Relaxed crystal structures

Li2Si2O5 (C2221), relaxed in r2SCAN:
{"group": "C222_1", "cell": {"a": 19.704, "b": 4.288, "c": 4.546}, "sites": [["Li", "4a", 0.1512, 0.5, 0], ["Li", "4a", 0.2507, 0, 0], ["Si", "4a", 0.9527, 0.5, 0], ["Si", "4a", 0.8515, 0, 0], ["O", "4b", 0, 0.6603, 0.25], ["O", "8c", 0.9049, 0.247, 0.1696], ["O", "8c", 0.8092, 0.2036, 0.7707]]}

Li4Si3O8 (P-4), relaxed in r2SCAN:
{"group": "P-4", "cell": {"a": 4.364, "c": 8.003}, "sites": [["Li", "2g", 0, 0.5, 0.7455], ["Li", "1b", 0, 0, 0.5], ["Li", "1d", 0.5, 0.5, 0.5], ["Si", "1a", 0, 0, 0], ["Si", "2g", 0, 0.5, 0.2458], ["O", "4h", 0.1769, 0.2528, 0.1154], ["O", "4h", 0.2294, 0.7077, 0.3518]]}

Li2Si2O5 (C2), relaxed in r2SCAN:
{"group": "C2", "cell": {"a": 8.585, "b": 4.421, "c": 7.474, "beta": 131.8}, "sites": [["Li", "4c", 0.2465, 0.966, 0.361], ["Si", "4c", 0.9028, 0.5362, 0.1008], ["O", "2a", 0, 0.356, 0], ["O", "4c", 0.7621, 0.291, 0.1073], ["O", "4c", 0.0784, 0.6815, 0.3534]]}
